Relaxed crystal structures

Gd2HfO5 (Pnma), relaxed in r2SCAN:
{"group": "Pnma", "cell": {"a": 10.726, "b": 3.777, "c": 11.619}, "sites": [["Gd", "4c", 0.1239, 0.25, 0.2257], ["Gd", "4c", 0.131, 0.25, 0.5606], ["Hf", "4c", 0.1657, 0.25, 0.8884], ["O", "4c", 0.4988, 0.25, 0.1049], ["O", "4c", 0.2325, 0.25, 0.0522], ["O", "4c", 0.2472, 0.25, 0.7331], ["O", "4c", 0.4902, 0.25, 0.6509], ["O", "4c", 0.2635, 0.25, 0.3905]]}

Gd4Al2O9 (P21/c), relaxed in r2SCAN:
{"group": "P2_1/c", "cell": {"a": 7.524, "b": 10.634, "c": 11.211, "beta": 108.94}, "sites": [["Gd", "4e", 0.5244, 0.1055, 0.7868], ["Gd", "4e", 0.0244, 0.0909, 0.8086], ["Gd", "4e", 0.3365, 0.1258, 0.4344], ["Gd", "4e", 0.8361, 0.1213, 0.4131], ["Al", "4e", 0.2193, 0.1853, 0.128], ["Al", "4e", 0.6532, 0.1835, 0.1163], ["O", "4e", 0.7865, 0.2288, 0.747], ["O", "4e", 0.2307, 0.2323, 0.7667], ["O", "4e", 0.2139, 0.0252, 0.1569], ["O", "4e", 0.0754, 0.2355, 0.9806], ["O", "4e", 0.4335, 0.2403, 0.1165], ["O", "4e", 0.6393, 0.2297, 0.9642], ["O", "4e", 0.699, 0.0279, 0.1683], ["O", "4e", 0.0777, 0.9949, 0.3935], ["O", "4e", 0.5645, 0.0081, 0.3939]]}

GdTaO4 (P2/c), relaxed in HSE06:
{"group": "P2/c", "cell": {"a": 5.168, "b": 5.533, "c": 5.348, "beta": 96.73}, "sites": [["Gd", "2e", 0, 0.7675, 0.25], ["Ta", "2f", 0.5, 0.311, 0.25], ["O", "4g", 0.2733, 0.4356, 0.4959], ["O", "4g", 0.2529, 0.0912, 0.1056]]}

La2Gd4O9 (C2/m), relaxed in HSE06:
{"group": "C2/m", "cell": {"a": 14.541, "b": 3.608, "c": 8.893, "beta": 100.99}, "sites": [["La", "4i", 0.1346, 0.5, 0.4887], ["Gd", "4i", 0.1913, 0.5, 0.1335], ["Gd", "4i", 0.4691, 0.5, 0.1805], ["O", "4i", 0.126, 0, 0.273], ["O", "4i", 0.3247, 0.5, 0.0305], ["O", "4i", 0.2897, 0.5, 0.3709], ["O", "4i", 0.4712, 0, 0.3347], ["O", "2b", 0, 0.5, 0]]}

La4Gd2O9 (C2/m), relaxed in HSE06:
{"group": "C2/m", "cell": {"a": 14.745, "b": 3.674, "c": 9.081, "beta": 101.45}, "sites": [["La", "4i", 0.1342, 0.5, 0.4905], ["La", "4i", 0.1886, 0.5, 0.1355], ["Gd", "4i", 0.4696, 0.5, 0.1838], ["O", "4i", 0.123, 0, 0.2778], ["O", "4i", 0.3274, 0.5, 0.0358], ["O", "4i", 0.2904, 0.5, 0.3811], ["O", "4i", 0.4696, 0, 0.3332], ["O", "2b", 0, 0.5, 0]]}

Gd2BeO4 (Pnma), relaxed in HSE06:
{"group": "Pnma", "cell": {"a": 10.556, "b": 3.616, "c": 9.956}, "sites": [["Gd", "4c", 0.1175, 0.25, 0.5894], ["Gd", "4c", 0.088, 0.25, 0.1765], ["Be", "4c", 0.1969, 0.25, 0.8733], ["O", "4c", 0.0507, 0.25, 0.8483], ["O", "4c", 0.2816, 0.25, 0.7458], ["O", "4c", 0.2492, 0.25, 0.0166], ["O", "4c", 0.0127, 0.25, 0.3857]]}

La2Gd4O9 (C2/m), relaxed in r2SCAN:
{"group": "C2/m", "cell": {"a": 14.538, "b": 3.611, "c": 8.9, "beta": 100.88}, "sites": [["La", "4i", 0.1346, 0.5, 0.4885], ["Gd", "4i", 0.1909, 0.5, 0.1333], ["Gd", "4i", 0.4687, 0.5, 0.1802], ["O", "4i", 0.1261, 0, 0.2726], ["O", "4i", 0.3246, 0.5, 0.0306], ["O", "4i", 0.2899, 0.5, 0.3695], ["O", "4i", 0.4712, 0, 0.3343], ["O", "2b", 0, 0.5, 0]]}

La2Gd4O9 (C2/m), relaxed in r2SCAN:
{"group": "C2/m", "cell": {"a": 6.599, "b": 11.364, "c": 5.973, "beta": 89.64}, "sites": [["La", "4i", 0.3305, 0, 0.2417], ["Gd", "8j", 0.3376, 0.331, 0.2502], ["O", "4i", 0.3258, 0, 0.657], ["O", "8j", 0.3365, 0.3299, 0.6413], ["O", "2a", 0, 0, 0], ["O", "4g", 0, 0.3204, 0]]}
